Relaxed structures from a DFT study of randomly placed Si atoms on Ta sites in TaN (Fm-3m); 2.9 per 100 lattice sites, or 6% of the Ta sites

They can include metastable forms, forms that only their symmetry keeps from distorting, and reference structures, such as a clean host or a free molecule. Many lattices were held, and may come from another functional. Learned potentials proposed many of the starting structures, and made any amorphous part.

A periodic cell (104 N, 6 Si and 98 Ta atoms), relaxed in PBEsol with the lattice free:
208
Lattice="10.8257 6.6024 -0.0227 -6.4553 8.7597 -6.5253 -4.3405 6.5823 10.93" pbc="T T T"
Ta -6.465 8.837 -6.388
Ta 2.212 10.921 -4.472
Ta -4.342 8.884 -4.4
Ta -0.007 8.93 -4.407
Ta -2.081 10.92 -4.406
N 2.518 13.107 -4.363
Si 4.455 13.076 -4.36
Ta 2.218 15.287 -4.376
N -4.414 6.399 -4.342
N -2.183 8.687 -4.277
N -4.282 11.039 -4.265
Ta 0.121 13.33 -4.337
N 4.413 14.964 -4.302
N 0.073 11.175 -4.23
N -2.14 13.176 -4.179
N 6.484 11.044 -2.494
N 4.351 13.097 -2.48
N 2.201 6.716 -2.272
N 0.031 8.665 -2.265
N 4.32 8.711 -2.276
N 2.189 11.077 -2.258
Ta 0.054 15.348 -2.31
Ta 0.024 6.467 -2.161
N -2.153 6.748 -2.249
N -4.276 8.785 -2.211
N -6.467 10.861 -2.226
N -2.126 11.293 -2.241
N -0.183 13.144 -2.158
Si -2.091 13.189 -2.242
Ta 2.166 13.262 -2.206
Ta -2.191 4.454 -2.094
Ta -4.312 6.575 -2.06
Ta 2.164 8.893 -2.055
Ta 6.497 8.878 -2.11
Ta -2.104 8.963 -2.107
Ta 0.003 10.91 -2.075
Ta 4.355 10.933 -2.092
Ta -4.277 11.021 -2.058
N -3.989 13.182 -2.149
Ta 4.381 15.263 -2.134
N 2.224 15.455 -2.147
Ta 2.205 17.615 -2.059
N -2.102 13.134 -0.342
Ta 6.531 10.963 -0.154
Ta 4.366 13.262 -0.151
N 0.071 2.303 -0.083
Ta 4.33 4.548 -0.104
Ta -2.151 6.508 -0.077
Ta 2.149 6.465 -0.069
N 8.639 6.548 -0.095
Ta -0.004 8.867 -0.101
Ta 4.336 8.888 -0.053
Ta -6.545 11.093 -0.059
N -4.297 15.343 -0.054
N 0.034 15.438 -0.118
Ta 0.034 17.64 -0.082
N 6.507 4.34 0.01
Ta -0.003 4.492 -0.048
N 4.296 6.746 0.023
Ta -4.362 8.641 -0.024
Ta 8.754 8.718 -0.015
Ta 2.212 10.855 -0.022
Ta -2.167 10.981 -0.039
N 2.212 13.021 -0.019
Ta 2.201 2.07 0.067
N 2.171 4.255 0.077
Ta 6.47 6.578 0.078
N -0.003 6.693 0.057
N 2.15 8.637 0.099
N -2.175 8.732 0.07
N -4.36 10.859 0.096
N 4.388 11.105 0.083
Ta -4.253 13.101 0.05
Ta 0.039 13.211 0.052
N -6.442 13.289 0.07
Ta -2.117 15.219 0.113
Ta 2.193 15.233 0.09
N 4.33 15.501 0.051
N -4.309 6.484 0.16
N 6.549 8.816 0.216
N 2.161 17.435 0.173
N -2.164 4.325 0.29
N 0.025 11.001 0.275
N 4.341 13.055 2.023
Ta -2.134 17.618 2.048
Ta -0.024 2.103 2.128
N -2.186 6.239 2.133
N 2.251 6.608 2.081
N 6.603 7.113 2.139
N 4.718 8.852 2.092
Si 6.608 8.948 2.144
N 0.082 9.012 2.123
N -8.638 13.212 2.09
Ta -2.168 13.152 2.087
Ta -0.026 15.191 2.078
N 0.04 17.369 2.091
Si -2.194 4.342 2.185
N -0.278 4.323 2.159
Ta 0.004 6.587 2.247
Ta 4.479 6.645 2.184
Ta -2.112 8.62 2.244
N -4.299 8.849 2.151
Ta 2.294 8.805 2.245
N 8.527 9.01 2.194
N -6.43 10.828 2.156
N -1.92 10.87 2.199
Si -0.009 10.933 2.184
Ta 4.187 10.906 2.229
N 6.63 10.859 2.163
N 1.921 10.986 2.18
Ta -4.259 11.072 2.238
N 0 12.823 2.227
Ta 2.155 13.225 2.164
N -4.353 13.307 2.241
Ta 4.321 15.229 2.203
Ta -4.367 15.489 2.154
Ta 2.031 4.45 2.253
Ta -4.326 6.648 2.326
Ta -6.484 13.019 2.266
N -6.52 15.214 2.333
N -2.189 15.4 2.3
N 2.146 15.421 2.286
Ta 2.184 17.609 2.358
Ta 0.038 19.6 2.36
N -2.124 4.409 4.065
N 6.512 8.801 4.083
N -0.008 10.883 4.09
Ta 4.295 8.768 4.222
Ta 4.341 13.24 4.234
N -2.164 13.297 4.247
N 0.036 15.306 4.249
N -2.218 17.592 4.231
Ta -2.222 6.612 4.298
Ta 2.072 6.559 4.268
Ta -4.268 8.603 4.329
Ta -0.01 8.644 4.257
Ta -8.613 13.034 4.302
N -4.303 15.246 4.341
Ta -0.026 17.559 4.336
N -6.475 17.711 4.322
Ta 0.083 4.34 4.351
N 4.313 6.359 4.366
N -2.14 8.879 4.427
N -4.333 10.788 4.378
Ta 2.172 10.89 4.381
Ta -6.519 11.032 4.382
N 4.38 10.992 4.377
Ta -2.166 11.09 4.429
Ta -4.303 13.023 4.397
Ta -0.011 13.086 4.421
N 2.168 13.079 4.371
N -6.462 13.299 4.409
N -8.643 15.207 4.355
N 4.39 15.454 4.39
Ta -2.091 19.731 4.4
N -4.365 6.447 4.526
N -0.082 6.486 4.505
N 2.125 8.715 4.475
Ta 6.557 10.902 4.519
Ta 2.201 15.306 4.497
Ta -6.476 15.502 4.484
Ta -2.127 15.462 4.499
Ta -4.351 17.469 4.513
N 2.141 17.504 4.72
N 0.078 19.762 4.692
Ta -2.173 4.297 6.431
N 4.361 8.594 6.383
N 0.057 8.894 6.447
Ta -0.039 11.052 6.423
N 4.36 13.039 6.427
Ta -0.038 15.396 6.446
N -2.177 6.476 6.498
N -4.358 8.877 6.503
Ta 4.344 10.821 6.539
Ta -4.436 11.073 6.521
Ta -6.382 13.055 6.549
Ta -2.096 13.12 6.47
Ta -2.126 8.686 6.607
N -6.777 10.931 6.622
N -2.255 10.903 6.632
N 2.161 11.114 6.574
N -4.25 13.322 6.578
N 0.06 13.253 6.641
Ta 2.219 13.348 6.584
Ta 4.245 15.3 6.559
N 2.097 15.736 6.644
Si 2.128 17.626 6.577
N 0.153 17.719 6.577
Ta -4.339 6.672 6.719
Ta -0.024 6.707 6.696
Ta 2.237 8.85 6.657
N 6.496 11.08 6.719
N -2.206 15.3 6.693
Ta 0.001 8.671 8.643
N -0.085 10.859 8.624
Ta 4.367 13.273 8.61
Ta -2.213 6.666 8.689
Ta -4.314 8.617 8.675
N -4.362 10.809 8.703
N 4.285 11.077 8.722
N 4.344 15.486 8.742
N -2.163 8.888 8.804
Ta -2.221 11.098 8.835
Ta 2.074 11.062 8.777
Ta 0.033 13.061 8.799
N 2.203 13.258 8.793
N 2.156 8.908 8.868
N 6.488 13.005 8.876

A periodic cell (104 N, 6 Si and 98 Ta atoms), relaxed in PBEsol with the lattice free:
208
Lattice="-10.9138 -0.0067 -6.6191 -4.3524 8.6397 8.8121 4.3642 8.6476 -8.8143" pbc="T T T"
N -6.678 8.635 -13.342
Ta -4.475 8.607 -13.134
Ta -4.49 6.45 -11.197
Ta -6.489 8.71 -11.093
Ta -4.427 10.796 -11.103
Ta -2.086 8.618 -11.044
N -6.618 6.524 -10.888
N -4.29 8.627 -10.92
N -8.697 8.596 -10.827
N -6.565 10.853 -10.773
N 0.082 8.653 -10.674
N -6.585 4.309 -9.02
N -4.299 6.489 -8.989
Ta -2.084 6.481 -8.96
Si -8.681 8.577 -9.019
N -8.708 6.715 -8.873
Si 0.273 8.638 -8.891
N 0.082 10.56 -8.87
N -4.261 10.776 -8.861
N -6.597 12.953 -8.882
Ta -8.75 4.387 -8.753
N 0.108 6.727 -8.826
N -6.844 8.643 -8.833
N -2.205 8.654 -8.788
N 2.095 8.652 -8.753
Ta -8.787 13.015 -8.792
Ta -6.498 6.468 -8.709
Ta -4.456 8.608 -8.713
N -8.732 10.574 -8.742
Ta -2.043 10.853 -8.719
Ta -6.431 10.79 -8.623
N 0.008 8.661 -7.159
Si -8.857 10.391 -6.923
Ta -6.544 4.374 -6.762
N -2.215 6.483 -6.764
Ta -8.751 2.039 -6.726
Ta -8.702 6.363 -6.724
Ta -4.429 6.471 -6.748
N 2.19 6.528 -6.746
N 2.214 10.819 -6.71
Ta -1.997 12.976 -6.715
N -8.743 8.652 -6.627
Ta -6.437 8.754 -6.644
N -10.542 10.772 -6.598
Ta -4.424 10.836 -6.603
N -2.245 10.817 -6.565
Ta 0.013 10.763 -6.587
N -7.226 10.852 -6.612
Ta -6.552 12.906 -6.605
N -8.735 13.205 -6.583
Si -8.763 15.075 -6.559
N -6.589 2.168 -6.486
N -8.721 4.204 -6.507
N -4.38 4.295 -6.453
Ta -2.191 4.29 -6.529
N -6.569 6.57 -6.451
Ta -0.013 6.601 -6.543
N -4.229 8.644 -6.525
Ta -2.026 8.647 -6.54
N -4.171 12.977 -6.509
N -10.655 15.127 -6.544
N -6.891 15.073 -6.538
N -10.894 2.184 -6.426
N -10.841 6.476 -6.436
Ta 2.048 8.662 -6.448
N -8.703 15.098 -4.659
N -10.827 4.284 -4.581
N -6.564 4.335 -4.588
Ta 0.002 4.316 -4.57
Ta -2.085 6.46 -4.568
N -10.873 8.591 -4.591
Ta -6.507 10.773 -4.602
N -10.985 12.947 -4.63
N -8.662 2.122 -4.515
N -4.252 2.14 -4.503
Ta 2.168 6.378 -4.518
N -8.706 6.473 -4.51
N -4.305 6.456 -4.517
N -8.697 10.801 -4.462
Ta 2.225 10.8 -4.499
N -6.645 8.615 -4.43
Ta -0.018 8.682 -4.39
Ta -2.032 10.698 -4.448
Ta -10.904 10.78 -4.364
N -4.255 10.821 -4.388
N 0.079 11.083 -4.378
N -6.657 12.947 -4.369
Ta -4.524 12.982 -4.438
N -1.93 12.96 -4.424
Si 0.001 12.973 -4.419
N 1.974 12.999 -4.355
N -4.253 15.124 -4.434
Ta -6.479 15.155 -4.437
Ta -6.461 2.213 -4.272
Ta -8.708 4.288 -4.262
Ta -4.414 4.281 -4.253
N -2.202 4.344 -4.289
Ta -10.917 6.43 -4.254
Ta -6.501 6.447 -4.262
N 0.034 6.505 -4.266
Ta -4.467 8.635 -4.327
N -2.269 8.57 -4.338
Ta -8.794 8.664 -4.275
Ta -8.835 12.951 -4.342
Ta -10.876 15.126 -4.327
Ta -10.865 2.137 -4.244
N 0.021 12.959 -2.58
N -2.196 2.161 -2.369
N -0.002 4.296 -2.419
N -6.73 10.766 -2.406
Ta -10.905 12.951 -2.353
Ta -4.408 2.148 -2.268
Ta -10.969 4.335 -2.303
Ta -6.554 4.348 -2.306
Ta -13.066 6.535 -2.25
Ta -8.81 6.494 -2.299
Ta -4.463 6.525 -2.274
N -2.244 6.475 -2.332
Ta -10.915 8.639 -2.348
Ta -8.898 10.805 -2.292
N -4.223 12.972 -2.331
N -6.673 15.065 -2.288
N -2.255 15.101 -2.345
Ta -6.471 8.65 -2.186
Ta -2.023 8.646 -2.156
N 0.408 8.637 -2.232
N -4.183 8.685 -2.193
N -11.23 10.794 -2.15
Ta -4.506 10.825 -2.173
N -2.297 10.812 -2.242
Ta -0.057 10.805 -2.187
N -13.094 12.704 -2.153
Ta -4.459 15.145 -2.235
Ta -0.007 2.139 -2.101
N -6.615 2.156 -2.062
Ta -2.138 4.317 -2.07
Ta -0.017 6.475 -2.097
N -8.684 8.643 -2.06
Ta -6.473 12.882 -2.141
N -8.683 12.956 -2.097
Ta -2.055 12.956 -2.129
Ta -0.012 15.077 -2.126
N -8.778 4.324 -2.034
N -4.361 4.339 -2.031
N -10.928 6.481 -1.98
N -6.665 6.486 -2.047
Ta -6.442 10.827 -0.199
N -13.099 10.858 -0.244
Ta 0.005 12.955 -0.16
Ta -4.426 13.062 -0.151
Ta -2.107 2.224 -0.134
Ta 0.02 4.33 -0.144
N -6.614 4.378 -0.099
N -4.253 6.421 -0.056
Ta -2.073 6.512 -0.118
N -10.962 8.607 -0.144
Ta -4.489 8.612 -0.059
Ta -0.12 8.616 -0.138
N -8.669 10.864 -0.085
Ta -2.041 15.073 -0.15
N -8.662 6.492 -0.035
N -2.303 8.65 0.043
N -6.678 8.695 0.022
N -4.226 10.848 0.024
Ta -2.023 10.798 -0.05
Ta -4.393 4.228 0.145
N -2.18 4.37 0.137
Ta -6.43 6.54 0.092
Ta -13.069 8.701 0.111
Ta -10.903 10.79 0.058
N -2.232 12.937 0.078
Ta -8.789 13.023 0.136
N -6.601 12.961 0.074
Ta -8.789 4.28 0.174
Ta -10.845 6.473 0.188
Ta -8.832 8.705 0.158
N -13.089 6.486 0.299
N -6.604 10.774 2.005
N -4.365 13.07 1.987
N -2.209 6.486 2.145
Ta -10.878 8.586 2.141
N -4.238 8.716 2.07
Ta -8.792 10.751 2.093
N -6.713 6.448 2.216
Ta -8.897 6.468 2.189
Ta -4.397 6.478 2.193
Ta -6.442 8.614 2.222
Ta -2.079 8.671 2.247
Ta -2.078 4.335 2.331
N -13.096 8.352 2.271
Ta -4.412 10.889 2.264
Ta -2.214 12.991 2.297
N -8.658 8.614 2.401
N -2.209 10.824 2.508
N -4.25 4.319 2.556
Ta -6.408 10.862 4.218
Ta -6.413 6.571 4.31
Ta -4.365 8.574 4.265
N -10.974 8.681 4.34
N -4.309 6.249 4.434
N -6.576 8.721 4.427
N -2.189 8.896 4.44
N -4.114 10.763 4.481
Si -2.206 10.805 4.469
Ta -8.764 8.633 4.606
N -4.271 8.599 6.43
Ta -6.434 8.64 6.616
Ta -4.356 8.67 8.687

A periodic cell (104 N, 6 Si and 98 Ta atoms), relaxed in PBEsol with the lattice free:
208
Lattice="0.0065 -8.6924 8.7092 -4.4412 8.6153 8.6288 -13.2862 -2.1382 -2.1518" pbc="T T T"
Ta -11.2 -2.185 -0.055
N -2.096 -0.046 0.013
N -13.445 -2.114 0.055
N -8.981 -2.113 0.057
N -10.964 0.006 0.056
Ta -4.368 0.037 0.064
N -6.57 -0.078 0.35
N -10.969 -2.068 2.096
N -13.351 -0.023 2.094
N -13.32 -4.391 2.192
Ta -11.094 -4.257 2.201
N -8.484 -4.348 2.185
N -6.577 -2.387 2.178
Ta -13.158 -2.204 2.232
Ta -8.798 -2.209 2.193
Ta -4.316 -2.21 2.187
N -2.043 -2.139 2.197
N -4.761 -0.099 2.189
N -8.468 -0.047 2.232
Ta -2.359 0.03 2.176
Ta -11.176 0.072 2.246
Si -6.61 0.07 2.216
N -6.528 1.881 2.249
N -15.377 2.136 2.214
Ta -4.328 2.06 2.184
Ta -13.16 2.161 2.229
N -6.544 -4.35 4.044
N -6.547 -0.054 4.095
N -8.986 2.114 4.239
N -2.166 -4.574 4.345
Ta -13.142 -4.245 4.344
Ta -2.331 -2.284 4.321
Ta -11.197 -2.213 4.275
Ta -4.315 0.031 4.298
N -15.354 0.054 4.285
Ta -13.154 0.068 4.285
Ta -11.184 2.095 4.253
Ta -2.343 2.11 4.262
Ta -8.79 4.287 4.326
N -13.4 -6.452 4.359
Ta -6.685 -6.498 4.365
N -10.92 -4.367 4.383
Ta -8.707 -4.328 4.375
Ta -4.365 -4.3 4.375
N -8.973 -2.166 4.353
Ta -6.729 -2.232 4.382
N -13.422 -2.088 4.403
N -4.533 -2.125 4.383
N -10.934 -0.068 4.409
N -2.081 -0.093 4.352
Ta -8.73 -0.016 4.426
Ta -6.733 2.143 4.399
Ta -15.636 2.2 4.395
N -13.425 2.219 4.393
N -4.54 2.215 4.38
N -10.984 4.286 4.387
Ta -11.18 -6.513 4.461
N -8.864 -6.465 4.659
N -2.206 -6.5 6.267
N -13.438 -8.697 6.435
Ta -6.741 -4.305 6.369
Ta -6.751 -0.05 6.381
N -4.562 -0.1 6.447
N -10.93 2.181 6.426
Ta -8.735 2.198 6.418
Ta -6.784 4.249 6.416
N -4.571 4.25 6.4
N -13.389 4.378 6.415
N -8.934 -8.386 6.545
N -13.447 -4.374 6.486
Ta -11.189 -4.358 6.548
N -4.579 -4.448 6.541
Ta -2.346 -4.315 6.512
N -10.948 -2.162 6.471
N -6.501 -2.181 6.536
Ta -8.759 -2.116 6.508
N -2.071 -2.133 6.456
Ta -15.622 -0.029 6.46
N -13.431 -0.043 6.454
Ta -2.349 0.047 6.525
Ta -13.166 2.133 6.549
N -8.999 4.326 6.512
Ta -15.605 4.351 6.495
N -6.543 6.436 6.539
Ta -4.325 6.418 6.452
Ta -17.59 6.462 6.514
Ta -11.161 -8.571 6.57
Ta -4.359 -6.593 6.565
Ta -13.184 -6.537 6.565
N -10.673 -6.453 6.552
Si -8.835 -6.469 6.599
N -6.956 -6.491 6.578
Ta -4.334 -2.274 6.597
N -15.38 -2.212 6.558
Ta -13.161 -2.219 6.573
Ta -11.2 0.045 6.566
N -9 0.046 6.575
N -6.517 2.101 6.611
Ta -4.322 2.091 6.574
N -15.36 2.166 6.565
Ta -11.177 4.323 6.622
Ta -6.754 -8.714 6.732
N -8.91 -4.403 6.701
N -8.931 -6.301 8.522
Ta -13.162 -8.647 8.61
Ta -2.362 -6.58 8.579
Ta -11.179 -6.494 8.646
N -15.415 -4.305 8.644
Ta -13.183 -4.311 8.641
Si -8.868 -4.344 8.631
N -6.973 -4.326 8.628
Ta -2.358 -2.247 8.593
N -15.367 0.005 8.634
Ta -13.145 0.026 8.615
N -6.516 0.049 8.574
Ta -4.324 0.022 8.599
Ta -11.174 2.116 8.62
N -8.984 2.129 8.585
Ta -13.14 4.299 8.591
N -6.506 4.276 8.593
Ta -4.297 4.304 8.573
Ta -11.175 6.402 8.601
N -4.578 6.449 8.633
N -8.964 6.475 8.552
Ta -8.752 -8.611 8.739
N -4.587 -6.467 8.734
N -2.116 -4.414 8.709
N -10.746 -4.349 8.691
Ta -4.306 -4.307 8.677
Ta -11.192 -2.216 8.671
Ta -15.642 -2.127 8.747
N -13.427 -2.141 8.739
Ta -6.765 -2.068 8.671
N -10.927 -0.059 8.727
Ta -8.747 -0.031 8.715
Ta -15.634 2.135 8.734
Ta -17.567 4.345 8.651
N -15.331 4.287 8.662
Ta -8.742 4.304 8.713
Ta -6.778 6.401 8.705
Ta -6.771 -6.564 8.797
N -13.425 -6.486 8.752
N -8.922 -2.38 8.795
N -4.582 -2.152 8.756
Ta -6.77 2.142 8.793
N -13.416 2.165 8.778
N -4.578 2.161 8.756
N -10.959 4.267 8.912
N -8.936 -4.232 10.662
N -10.92 -6.472 10.8
Ta -8.719 -6.532 10.777
N -2.087 -6.502 10.767
N -4.592 -4.452 10.795
Ta -15.652 -4.398 10.838
N -13.452 -4.382 10.8
Ta -11.19 -4.332 10.85
Si -8.887 -2.324 10.763
N -6.96 -2.299 10.837
N -10.777 -2.188 10.789
N -8.932 -0.399 10.828
N -13.392 -0.081 10.79
N -4.568 -0.083 10.8
Ta -15.57 -0.033 10.819
Ta -6.782 -0.047 10.788
Ta -17.606 2.027 10.81
Ta -8.84 2.028 10.8
N -11.021 2.364 10.792
N -9.116 4.228 10.845
Si -11.004 4.292 10.798
Ta -6.77 4.297 10.786
N -4.582 4.301 10.773
Ta -6.783 -4.558 10.868
Ta -2.361 -4.344 10.907
Ta -4.327 -2.278 10.889
N -15.349 -2.224 10.888
Ta -13.14 -2.226 10.91
Ta -11.104 -0.017 10.896
Ta -4.347 2.118 10.919
N -15.379 2.169 10.909
Ta -13.165 2.08 10.971
N -6.614 2.124 11.065
N -8.944 -2.297 12.663
Ta -4.339 -4.285 12.938
Ta -11.138 -2.215 12.921
Ta -17.612 -0.033 12.9
N -15.361 -4.346 13.018
Ta -13.148 -4.332 12.95
N -6.531 -4.325 12.999
Ta -15.635 -2.209 13.026
N -4.614 -2.112 13.021
N -15.377 -0.05 13.02
Ta -8.82 -0.122 12.976
Ta -13.158 0.001 12.974
Ta -4.335 0.04 12.991
N -6.619 0.153 12.986
N -8.586 2.098 12.995
Si -6.703 2.103 12.974
N -4.895 2.099 12.99
N -13.399 -2.168 13.079
Ta -6.804 -2.14 13.076
N -10.996 -0.06 13.174
Ta -8.777 -2.229 15.024
N -10.945 -2.239 15.112
N -15.345 -2.136 15.156
Ta -13.152 -2.115 15.248
N -8.999 -0.101 15.199
Ta -6.788 -0.061 15.192
N -4.575 -0.078 15.178
